Relaxed structures from a DFT study of these cases:
- bis(ethylcyclopentadienyl)ruthenium adsorbed on a full inhibitor layer of benzotriazole (bound by benzotriazole + NH2* → C6H4N3* + NH3; 3.4 per nm²) on amorphous Si3N4 with 4.3 NH2 and 4.3 NH per nm²
- the reaction N-H* + Ru(EtCp)2 → N-Ru(EtCp)* + EtCpH (Ru(EtCp)2 = bis(ethylcyclopentadienyl)ruthenium) at a full inhibitor layer of benzotriazole (bound by benzotriazole + NH2* → C6H4N3* + NH3; 3.4 per nm²) on amorphous Si3N4 with 4.3 NH2 and 4.3 NH per nm²
- the reaction [C6H4N3]* + Ru(EtCp)2 → EtCp* + [C6H4N3]Ru(EtCp) (Ru(EtCp)2 = bis(ethylcyclopentadienyl)ruthenium) at a full inhibitor layer of benzotriazole (bound by benzotriazole + NH2* → C6H4N3* + NH3; 3.4 per nm²) on amorphous Si3N4 with 4.3 NH2 and 4.3 NH per nm²
- bis(ethylcyclopentadienyl)ruthenium adsorbed on a full inhibitor layer of benzotriazole (bound by benzotriazole + NH2* → C6H4N3* + NH3; 3.4 per nm²), less one molecule per cell, on amorphous Si3N4 with 4.3 NH2 and 4.3 NH per nm²
- the reaction N-H* + Ru(EtCp)2 → N-Ru(EtCp)* + EtCpH (Ru(EtCp)2 = bis(ethylcyclopentadienyl)ruthenium) at a full inhibitor layer of benzotriazole (bound by benzotriazole + NH2* → C6H4N3* + NH3; 3.4 per nm²), less one molecule per cell, on amorphous Si3N4 with 4.3 NH2 and 4.3 NH per nm²
- the reaction [C6H4N3]* + Ru(EtCp)2 → EtCp* + [C6H4N3]Ru(EtCp) (Ru(EtCp)2 = bis(ethylcyclopentadienyl)ruthenium) at a full inhibitor layer of benzotriazole (bound by benzotriazole + NH2* → C6H4N3* + NH3; 3.4 per nm²), less one molecule per cell, on amorphous Si3N4 with 4.3 NH2 and 4.3 NH per nm²

They can include metastable forms and reference structures, such as a clean host or a free molecule. Learned potentials proposed many of the starting structures, and made any amorphous part.

A slab (C32H52N52RuSi31), relaxed in r2SCAN+rVV10 with the first 39 atoms held:
168
Lattice="10.7284 0 0 0.5929 10.8538 0 0 0 30" pbc="T T F"
H 2.188 4.547 6
H 5.754 2.33 6.18
H 10.494 4.261 6.169
H 3.997 7.335 6.398
H 6.981 8.052 6.418
H 3.483 2.948 6.589
H 6.258 10.457 6.727
H 5.228 4.859 6.786
Si 1.007 4.577 6.898
H 1.956 8.568 7.009
H 10.335 1.802 7.178
N 3.734 6.919 7.282
Si 5.192 1.868 7.478
N 3.711 2.662 7.536
N 8.811 6.255 7.483
H 2.967 10.382 7.474
N 5.474 0.144 7.553
H 8.732 0.884 7.606
H 11.187 8.916 7.608
N 0.959 6.191 7.706
Si 7.428 7.49 7.714
N 8.138 0.096 7.828
Si 4.791 5.75 7.882
Si 2.231 7.385 7.867
N 10.335 8.554 8.019
N 1.193 3.546 8.275
Si 10.277 6.88 8.401
N 3.258 10.443 8.433
Si 10.619 2.415 8.501
N 6.178 6.616 8.522
Si 6.697 0.455 8.707
N 6.376 2.136 8.839
Si 2.889 3.427 8.774
Si 9.291 9.658 8.783
Si 8.696 4.95 8.914
N 7.897 8.588 8.904
N 9.094 3.269 8.985
N 3.942 4.813 9.137
N 2.371 7.853 9.543
Si 2.266 0.8 9.615
N 0.543 1.138 9.556
Si 3.48 9.262 9.635
Si 7.501 3.024 9.846
N 9.804 5.953 9.782
N 7.27 4.736 9.885
N 3.065 2.275 10.018
N 4.976 8.636 10.021
Si 6.632 8.924 10.029
Si 6.418 6.191 10.211
N 7.097 10.534 10.338
N 9.642 10.534 10.311
Si 3.928 5.096 10.828
N 3.43 10.567 10.804
Si 10.534 0.255 10.887
Si 1.955 7.082 11.104
N 7.04 7.588 11.071
N 5.009 6.292 11.238
N 2.298 5.347 11.273
Si 10.028 5.75 11.443
N 7.803 2.452 11.465
Si 8.418 10.36 11.505
Si 3.666 2.458 11.643
N 4.636 3.803 11.62
Si 4.689 7.941 11.632
N 0.975 9.667 11.582
N 11.095 7.062 11.734
N 10.516 4.118 11.842
N 3.029 8.001 12.141
N 4.742 1.269 12.252
N 10.512 1.348 12.263
Si 9.435 2.751 12.309
Si 1.438 4.248 12.314
N 8.951 8.87 12.343
Si 4.386 10.705 12.252
Si 10.634 8.582 12.42
H 5.079 4.026 12.512
N 8.679 5.995 12.46
Si 7.959 7.504 12.459
Si 6.464 1.781 12.575
N 2.217 2.729 12.62
N 5.277 9.272 12.6
Si 2.13 9.365 12.847
N 7.386 0.382 12.908
Si 1.29 1.38 13.201
H 8.663 5.443 13.31
N 2.943 10.834 13.307
H 5.632 9.198 13.549
H 7.827 10.636 13.712
N 6.213 2.905 13.825
N 0.843 8.83 13.847
N 9.074 3.109 13.947
N 1.4 5.131 13.907
H 7.01 3.446 14.138
N 7.19 7.481 14.11
H 9.732 3.741 14.399
H 8.884 2.311 14.541
N 10.997 5.436 14.538
N 2.524 5.518 14.488
H 5.579 2.673 14.576
N 6.994 6.312 14.718
H 0.868 8.317 14.712
N 0.856 1.677 14.926
N 6.995 8.571 14.863
N 0.309 0.693 15.644
N 1.077 2.824 15.563
C 0.683 6.086 15.64
C 2.104 6.141 15.608
H 4.126 3.605 15.817
H 3.736 0.92 15.886
C 6.644 6.653 15.97
C 6.638 8.07 16.062
H 7.81 3.02 16.342
H 7.398 0.352 16.438
C 2.824 6.808 16.613
H 3.905 6.863 16.587
C 3.768 1.586 16.739
C 3.986 2.997 16.7
H 9.593 6.648 16.695
C 10.677 6.69 16.675
C 0.632 2.584 16.811
C 0.159 1.244 16.862
H 6.313 4.764 17.003
C 6.347 5.845 17.079
C 7.565 2.443 17.222
C 7.34 1.035 17.274
C 6.314 8.718 17.264
H 6.267 9.799 17.324
C 2.092 7.393 17.62
C 0.673 7.335 17.651
Ru 5.536 2.063 17.938
H 0.972 4.428 17.914
H 4.11 9.939 17.898
C 0.611 3.409 17.95
C 3.889 3.488 18.036
C 10.399 0.69 18.058
C 3.519 1.199 18.096
H 10.63 10.524 18.091
H 3.986 4.521 18.334
C 6.075 6.495 18.258
C 6.054 7.912 18.347
H 2.608 7.924 18.411
H 2.6 10.63 18.434
C 7.435 2.96 18.545
H 10.88 7.816 18.471
C 7.07 0.691 18.637
C 3.687 10.698 18.56
H 7.57 3.991 18.831
C 3.611 2.382 18.894
H 7.483 10.551 19.021
C 10.858 2.848 19.108
H 5.848 5.912 19.144
C 10.402 1.505 19.164
H 5.808 8.367 19.299
C 7.124 1.88 19.43
H 3.456 2.436 19.961
H 10.827 3.442 20.015
C 4.038 10.403 20.012
H 10.034 1.121 20.108
H 5.112 10.516 20.182
H 3.747 9.387 20.289
H 2.928 0.232 20.688
C 6.97 1.958 20.916
H 5.516 3.557 20.941
H 6.291 1.164 21.242
H 7.177 4.104 21.18
H 7.939 1.741 21.384
C 6.468 3.308 21.414
H 6.327 3.298 22.496

A slab (C18H34N52Si31), relaxed in r2SCAN+rVV10 with the first 39 atoms held:
135
Lattice="10.7284 0 0 0.5929 10.8538 0 0 0 27.5" pbc="T T F"
H 2.188 4.547 6
H 5.754 2.33 6.18
H 10.494 4.261 6.169
H 3.997 7.335 6.398
H 6.981 8.052 6.417
H 3.483 2.948 6.589
H 6.258 10.457 6.727
H 5.228 4.859 6.786
Si 1.007 4.577 6.898
H 1.956 8.568 7.009
H 10.335 1.802 7.178
N 3.734 6.919 7.282
Si 5.192 1.868 7.478
N 3.711 2.662 7.536
N 8.811 6.255 7.483
H 2.967 10.382 7.474
N 5.474 0.144 7.553
H 8.732 0.884 7.605
H 11.187 8.916 7.608
N 0.959 6.191 7.706
Si 7.428 7.49 7.714
N 8.138 0.096 7.828
Si 4.791 5.75 7.882
Si 2.231 7.385 7.867
N 10.335 8.554 8.019
N 1.193 3.546 8.275
Si 10.277 6.88 8.401
N 3.258 10.443 8.433
Si 10.619 2.415 8.501
N 6.178 6.616 8.522
Si 6.697 0.455 8.707
N 6.376 2.136 8.839
Si 2.889 3.427 8.774
Si 9.291 9.658 8.783
Si 8.696 4.95 8.914
N 7.897 8.588 8.904
N 9.094 3.269 8.985
N 3.942 4.813 9.137
N 2.371 7.853 9.543
Si 2.264 0.798 9.615
N 0.541 1.139 9.562
Si 3.482 9.262 9.635
Si 7.499 3.024 9.846
N 9.804 5.956 9.785
N 7.272 4.738 9.888
N 3.075 2.267 10.003
N 4.978 8.635 10.021
Si 6.635 8.924 10.033
Si 6.42 6.194 10.213
N 7.099 10.534 10.34
N 9.643 10.525 10.314
Si 3.928 5.098 10.824
N 3.427 10.566 10.806
Si 10.527 0.258 10.895
Si 1.955 7.081 11.105
N 7.041 7.589 11.081
N 5.011 6.291 11.241
N 2.297 5.346 11.267
Si 10.031 5.75 11.447
N 7.797 2.449 11.46
Si 8.418 10.358 11.511
Si 3.675 2.449 11.622
N 4.64 3.799 11.605
Si 4.691 7.942 11.634
N 0.966 9.675 11.607
N 11.098 7.06 11.748
N 10.517 4.117 11.838
N 3.029 8.001 12.139
N 4.745 1.265 12.243
N 10.498 1.352 12.27
Si 9.421 2.759 12.31
Si 1.443 4.231 12.295
Si 4.385 10.704 12.256
Si 10.636 8.579 12.438
N 8.952 8.869 12.36
H 5.085 4.039 12.487
N 8.693 6.001 12.477
Si 7.959 7.503 12.476
Si 6.461 1.78 12.58
N 2.219 2.71 12.576
N 5.275 9.272 12.603
N 7.39 0.387 12.907
Si 2.133 9.358 12.855
Si 1.288 1.379 13.18
H 8.605 5.394 13.284
N 2.939 10.832 13.309
H 5.655 9.203 13.544
H 7.877 10.669 13.736
N 6.192 2.86 13.858
N 9.025 3.174 13.92
N 1.457 5.055 13.918
N 0.855 8.808 13.872
N 7.2 7.467 14.142
H 6.909 3.488 14.192
H 5.334 2.855 14.387
H 9.696 3.797 14.368
N 2.593 5.516 14.418
H 8.797 2.405 14.537
N 0.363 5.25 14.653
H 0.923 8.189 14.666
N 7.108 6.306 14.79
N 0.866 1.748 14.891
N 6.938 8.559 14.87
N 10.593 1.133 15.52
N 1.621 2.567 15.625
C 2.223 6.074 15.589
C 0.819 5.904 15.738
C 6.758 6.657 16.04
C 6.642 8.073 16.09
H 4.039 6.916 16.436
C 2.972 6.771 16.551
C 10.684 1.601 16.778
C 1.052 2.505 16.842
C 10.86 6.416 16.852
H 9.79 6.285 16.96
H 6.634 4.786 17.138
C 6.538 5.864 17.18
C 6.275 8.73 17.277
H 6.169 9.807 17.313
C 2.284 7.272 17.631
C 0.884 7.096 17.781
H 9.062 0.642 17.86
C 9.89 1.339 17.909
C 1.366 3.187 18.031
H 2.182 3.899 18.068
C 6.196 6.525 18.334
H 2.822 7.829 18.389
C 6.061 7.938 18.38
H 11.126 7.521 18.651
C 10.219 2.007 19.064
C 0.575 2.922 19.123
H 6.015 5.958 19.239
H 5.781 8.399 19.319
H 9.636 1.839 19.961
H 0.773 3.429 20.059

A slab (C18H34N52Si31), relaxed in r2SCAN+rVV10 with the first 39 atoms held:
135
Lattice="10.7284 0 0 0.5929 10.8538 0 0 0 27.5" pbc="T T F"
H 2.188 4.547 6
H 5.754 2.33 6.18
H 10.494 4.261 6.169
H 3.997 7.335 6.398
H 6.981 8.052 6.417
H 3.483 2.948 6.589
H 6.258 10.457 6.727
H 5.228 4.859 6.786
Si 1.007 4.577 6.898
H 1.956 8.568 7.009
H 10.335 1.802 7.178
N 3.734 6.919 7.282
Si 5.192 1.868 7.478
N 3.711 2.662 7.536
N 8.811 6.255 7.483
H 2.967 10.382 7.474
N 5.474 0.144 7.553
H 8.732 0.884 7.605
H 11.187 8.916 7.608
N 0.959 6.191 7.706
Si 7.428 7.49 7.714
N 8.138 0.096 7.828
Si 4.791 5.75 7.882
Si 2.231 7.385 7.867
N 10.335 8.554 8.019
N 1.193 3.546 8.275
Si 10.277 6.88 8.401
N 3.258 10.443 8.433
Si 10.619 2.415 8.501
N 6.178 6.616 8.522
Si 6.697 0.455 8.707
N 6.376 2.136 8.839
Si 2.889 3.427 8.774
Si 9.291 9.658 8.783
Si 8.696 4.95 8.914
N 7.897 8.588 8.904
N 9.094 3.269 8.985
N 3.942 4.813 9.137
N 2.371 7.853 9.543
Si 2.264 0.798 9.615
N 0.541 1.142 9.567
Si 3.482 9.262 9.636
Si 7.499 3.024 9.846
N 9.805 5.956 9.786
N 7.272 4.737 9.889
N 3.08 2.265 9.999
N 4.977 8.636 10.022
Si 6.635 8.923 10.033
Si 6.419 6.193 10.213
N 7.1 10.533 10.34
N 9.644 10.526 10.315
Si 3.928 5.098 10.824
N 3.426 10.566 10.807
Si 10.527 0.259 10.899
Si 1.955 7.08 11.106
N 7.041 7.588 11.08
N 5.01 6.291 11.241
N 2.296 5.345 11.265
Si 10.031 5.748 11.448
N 7.796 2.445 11.459
Si 8.418 10.358 11.511
Si 3.679 2.446 11.617
N 4.641 3.799 11.603
Si 4.69 7.941 11.635
N 0.966 9.674 11.608
N 10.516 4.114 11.837
N 11.099 7.058 11.752
N 3.029 8.001 12.139
N 4.745 1.263 12.238
N 10.497 1.35 12.282
Si 9.418 2.757 12.312
Si 1.443 4.226 12.29
Si 4.384 10.703 12.257
Si 10.635 8.579 12.439
N 8.952 8.868 12.357
H 5.087 4.037 12.485
N 8.697 6.002 12.481
Si 7.958 7.503 12.474
Si 6.459 1.776 12.582
N 2.219 2.704 12.561
N 5.275 9.27 12.605
N 7.389 0.384 12.907
Si 2.132 9.358 12.855
Si 1.293 1.379 13.182
H 8.585 5.38 13.274
N 2.94 10.829 13.31
H 5.641 9.2 13.551
H 7.877 10.665 13.737
N 6.183 2.853 13.861
N 9.01 3.181 13.917
N 1.465 5.04 13.919
N 0.852 8.814 13.875
N 7.193 7.471 14.135
H 6.9 3.477 14.202
H 5.318 2.853 14.376
H 9.688 3.799 14.361
N 2.594 5.545 14.393
H 8.804 2.406 14.536
N 0.382 5.191 14.68
H 0.922 8.193 14.667
N 7.053 6.307 14.768
N 0.921 1.784 14.898
N 6.964 8.564 14.874
N 10.615 1.286 15.573
N 1.789 2.523 15.595
C 2.229 6.092 15.57
C 0.838 5.865 15.755
C 6.706 6.655 16.019
C 6.641 8.074 16.085
H 4.027 7.018 16.365
C 2.972 6.828 16.508
C 10.801 1.756 16.82
C 1.264 2.533 16.833
C 10.887 6.351 16.884
H 9.827 6.172 17.024
H 6.496 4.777 17.088
C 6.446 5.856 17.146
C 6.295 8.729 17.279
H 6.235 9.809 17.331
C 2.29 7.308 17.601
C 0.903 7.07 17.789
H 9.118 1.004 17.971
C 10.022 1.601 17.98
C 1.694 3.189 17.999
H 2.585 3.806 17.997
C 6.124 6.516 18.307
H 2.821 7.897 18.339
C 6.045 7.932 18.37
H 0.423 7.48 18.67
C 10.461 2.246 19.111
C 0.916 3.033 19.119
H 5.916 5.946 19.204
H 5.78 8.392 19.314
H 9.893 2.16 20.029
H 1.2 3.528 20.04

A slab (C32H52N52RuSi31), relaxed in r2SCAN+rVV10 with the first 39 atoms held:
168
Lattice="10.7284 0 0 0.5929 10.8538 0 0 0 30" pbc="T T F"
H 2.188 4.547 6
H 5.754 2.33 6.18
H 10.494 4.261 6.169
H 3.997 7.335 6.398
H 6.981 8.052 6.417
H 3.483 2.948 6.589
H 6.258 10.457 6.727
H 5.228 4.859 6.786
Si 1.007 4.577 6.898
H 1.956 8.568 7.009
H 10.335 1.802 7.178
N 3.734 6.919 7.282
Si 5.192 1.868 7.478
N 3.711 2.662 7.536
N 8.811 6.255 7.483
H 2.967 10.382 7.474
N 5.474 0.144 7.553
H 8.732 0.884 7.606
H 11.187 8.916 7.608
N 0.959 6.191 7.706
Si 7.428 7.49 7.714
N 8.138 0.096 7.828
Si 4.791 5.75 7.882
Si 2.231 7.385 7.867
N 10.335 8.554 8.019
N 1.193 3.546 8.275
Si 10.277 6.88 8.401
N 3.258 10.443 8.433
Si 10.619 2.415 8.501
N 6.178 6.616 8.522
Si 6.697 0.455 8.707
N 6.376 2.136 8.839
Si 2.889 3.427 8.774
Si 9.291 9.658 8.783
Si 8.696 4.95 8.914
N 7.897 8.588 8.904
N 9.094 3.269 8.985
N 3.942 4.813 9.137
N 2.371 7.853 9.543
Si 2.271 0.803 9.614
N 0.553 1.15 9.555
Si 3.476 9.263 9.639
N 9.793 5.964 9.79
Si 7.499 3.025 9.855
N 7.271 4.74 9.886
N 3.065 2.279 10.022
N 4.979 8.643 10.024
Si 6.634 8.923 10.03
Si 6.417 6.192 10.217
N 7.097 10.533 10.331
N 9.65 10.567 10.275
Si 3.934 5.078 10.833
N 3.432 10.569 10.805
Si 10.531 0.271 10.873
Si 1.963 7.068 11.098
N 7.017 7.593 11.105
N 5.006 6.283 11.238
N 2.3 5.334 11.264
N 7.796 2.479 11.477
Si 10.017 5.762 11.452
Si 8.432 10.354 11.462
Si 3.671 2.436 11.649
N 4.629 3.788 11.64
Si 4.69 7.936 11.623
N 0.982 9.681 11.555
N 11.111 7.049 11.748
N 10.508 4.128 11.848
N 3.029 8.012 12.109
N 4.751 1.241 12.226
N 8.995 8.867 12.225
N 10.491 1.354 12.262
Si 9.41 2.767 12.312
Si 1.433 4.242 12.296
Si 4.394 10.691 12.251
Si 10.652 8.588 12.388
H 5.096 3.959 12.533
N 8.681 6.028 12.502
Si 7.972 7.553 12.477
Si 6.462 1.77 12.627
N 2.202 2.717 12.627
N 5.263 9.244 12.638
Si 2.136 9.366 12.815
N 7.371 0.328 12.853
Si 1.269 1.364 13.185
H 8.661 5.421 13.315
N 2.943 10.83 13.306
H 5.335 9.024 13.631
H 8.302 10.835 13.735
N 0.843 8.851 13.826
N 6.257 2.807 13.915
N 9.079 3.208 13.933
N 1.443 5.138 13.9
H 7.044 3.442 13.964
H 5.546 5.002 14.071
N 2.428 5.973 14.191
N 7.497 7.79 14.246
H 9.834 3.706 14.407
H 6.271 10.799 14.403
H 8.637 2.544 14.556
H 0.865 8.252 14.635
N 0.766 1.582 14.924
N 0.543 4.935 14.86
N 8.63 7.866 14.948
H 3.318 3.813 15.05
N 6.373 7.866 14.954
C 5.272 5.046 15.121
H 4.959 6.074 15.325
C 5.697 0.289 15.421
N 10.538 0.818 15.451
C 2.161 6.357 15.453
C 4.241 4.04 15.555
H 7.908 0.468 15.845
N 1.422 2.376 15.768
H 3.531 0.364 15.926
C 0.989 5.685 15.886
H 3.668 7.841 15.905
Ru 5.656 2.437 15.951
H 7.408 4.887 15.977
C 6.368 4.595 16.062
C 4.56 0.503 16.228
C 6.886 0.577 16.176
C 6.802 7.982 16.231
C 8.219 8.003 16.219
C 2.824 7.275 16.281
C 10.568 1.135 16.76
C 4.417 3.832 16.95
C 0.829 2.136 16.955
C 0.515 5.831 17.198
C 5.778 4.177 17.276
C 6.101 8.044 17.447
C 8.966 8.173 17.394
H 10.044 8.248 17.357
C 5.02 0.953 17.507
C 6.452 1.005 17.458
H 10.367 5.298 17.543
H 5.023 7.99 17.486
H 3.684 3.457 17.646
C 2.34 7.419 17.561
H 9.694 10.691 17.707
C 9.827 0.628 17.843
H 8.374 3.506 18
C 1.218 6.684 18.02
C 1.036 2.709 18.224
H 8.224 5.264 18.165
H 2.811 8.119 18.242
H 7.095 1.305 18.273
H 3.132 1.355 18.374
H 1.742 3.516 18.369
C 6.41 4.192 18.632
C 7.928 4.306 18.597
C 6.849 8.152 18.596
C 8.263 8.24 18.572
C 4.152 1.158 18.706
H 0.883 6.83 19.042
C 10.071 1.175 19.08
H 4.413 9.904 19.095
H 6.105 3.313 19.206
H 5.998 5.058 19.167
H 4.474 2.035 19.273
C 0.287 2.216 19.266
H 8.796 8.364 19.509
H 8.348 4.25 19.603
H 6.343 8.186 19.554
C 4.744 10.795 19.631
H 9.52 0.811 19.941
H 5.746 10.594 20.017
H 0.418 2.631 20.259
H 3.479 0.104 20.476

A slab (C25H42N52RuSi31), relaxed in r2SCAN+rVV10 with the first 39 atoms held:
151
Lattice="10.7284 0 0 0.5929 10.8538 0 0 0 30" pbc="T T F"
H 2.188 4.547 6
H 5.754 2.33 6.18
H 10.494 4.261 6.169
H 3.997 7.335 6.398
H 6.981 8.052 6.417
H 3.483 2.948 6.589
H 6.258 10.457 6.727
H 5.228 4.859 6.786
Si 1.007 4.577 6.898
H 1.956 8.568 7.009
H 10.335 1.802 7.178
N 3.734 6.919 7.282
Si 5.192 1.868 7.478
N 3.711 2.662 7.536
N 8.811 6.255 7.483
H 2.967 10.382 7.474
N 5.474 0.144 7.553
H 8.732 0.884 7.606
H 11.187 8.916 7.608
N 0.959 6.191 7.706
Si 7.428 7.49 7.714
N 8.138 0.096 7.828
Si 4.791 5.75 7.882
Si 2.231 7.385 7.867
N 10.335 8.554 8.019
N 1.193 3.546 8.275
Si 10.277 6.88 8.401
N 3.258 10.443 8.433
Si 10.619 2.415 8.501
N 6.178 6.616 8.522
Si 6.697 0.455 8.707
N 6.376 2.136 8.839
Si 2.889 3.427 8.774
Si 9.291 9.658 8.783
Si 8.696 4.95 8.914
N 7.897 8.588 8.904
N 9.094 3.269 8.985
N 3.942 4.813 9.137
N 2.371 7.853 9.543
N 0.541 1.129 9.549
Si 2.267 0.797 9.624
Si 3.481 9.265 9.642
Si 7.506 3.029 9.823
N 9.809 5.949 9.773
N 7.267 4.738 9.878
N 3.069 2.27 10.027
N 4.973 8.633 10.027
Si 6.628 8.925 10.029
Si 6.413 6.192 10.212
N 7.083 10.54 10.346
N 9.634 10.513 10.309
Si 3.924 5.088 10.829
N 3.446 10.573 10.821
Si 10.521 0.249 10.878
Si 1.952 7.079 11.099
N 7.022 7.594 11.081
N 5.006 6.284 11.241
N 2.294 5.345 11.271
N 7.836 2.452 11.416
Si 10.031 5.748 11.431
Si 8.413 10.356 11.506
N 4.619 3.787 11.62
Si 4.692 7.936 11.64
N 0.949 9.661 11.59
Si 3.638 2.454 11.67
N 11.089 7.061 11.725
N 10.522 4.121 11.826
N 3.023 7.999 12.138
N 10.493 1.353 12.233
Si 9.434 2.763 12.28
Si 1.432 4.249 12.314
Si 4.354 10.692 12.318
N 4.695 1.283 12.414
N 8.685 5.992 12.433
Si 10.612 8.57 12.424
N 8.925 8.864 12.37
H 5.058 3.999 12.521
Si 7.941 7.487 12.472
Si 6.528 1.842 12.555
N 2.187 2.721 12.63
N 5.264 9.261 12.635
Si 2.1 9.343 12.848
N 7.428 0.426 12.884
Si 1.246 1.371 13.188
H 8.563 5.363 13.22
N 2.879 10.82 13.314
H 5.648 9.175 13.572
H 7.877 10.729 13.721
N 6.126 2.906 13.801
N 9.035 3.184 13.886
N 1.434 5.11 13.915
N 0.826 8.79 13.853
N 7.178 7.331 14.137
H 6.863 3.476 14.197
H 9.668 3.827 14.353
N 2.591 5.484 14.441
H 8.709 2.463 14.515
N 0.337 5.434 14.596
N 7.158 6.108 14.666
H 0.87 8.21 14.674
Ru 4.912 1.673 14.78
N 0.637 1.667 14.864
N 6.932 8.332 14.991
N 10.502 0.789 15.37
H 4.71 9.809 15.515
N 0.904 2.737 15.607
C 2.234 6.122 15.573
C 0.815 6.085 15.673
C 4.99 10.768 15.925
C 6.892 6.311 15.962
H 7.237 10.663 16.001
C 5.74 0.373 16.177
H 2.431 0.895 16.212
C 6.739 7.708 16.176
C 3.502 0.946 16.288
C 3.015 6.786 16.534
H 4.095 6.816 16.458
C 10.168 1.327 16.558
C 5.653 1.689 16.744
C 0.146 2.553 16.706
H 2.82 3.602 16.71
C 10.872 6.715 16.736
C 4.272 2.072 16.763
H 6.956 4.326 16.821
H 9.79 6.691 16.81
H 4.449 4.166 17.018
C 6.81 5.381 17.011
H 6.492 2.288 17.069
C 3.736 3.373 17.255
H 9.344 10.786 17.436
C 9.281 0.871 17.549
C 6.464 8.198 17.47
C 2.341 7.402 17.563
C 0.925 7.367 17.663
H 6.325 9.252 17.662
C 10.707 3.354 17.85
H 0.516 4.286 17.967
C 6.551 5.88 18.262
H 2.903 7.939 18.318
C 6.375 7.271 18.482
H 0.452 7.878 18.493
C 9.123 1.673 18.654
C 9.827 2.897 18.802
C 3.469 3.354 18.761
H 2.73 2.592 19.019
H 3.089 4.323 19.093
H 6.477 5.204 19.105
H 4.383 3.136 19.319
H 8.444 1.366 19.442
H 6.168 7.612 19.489
H 9.663 3.484 19.698
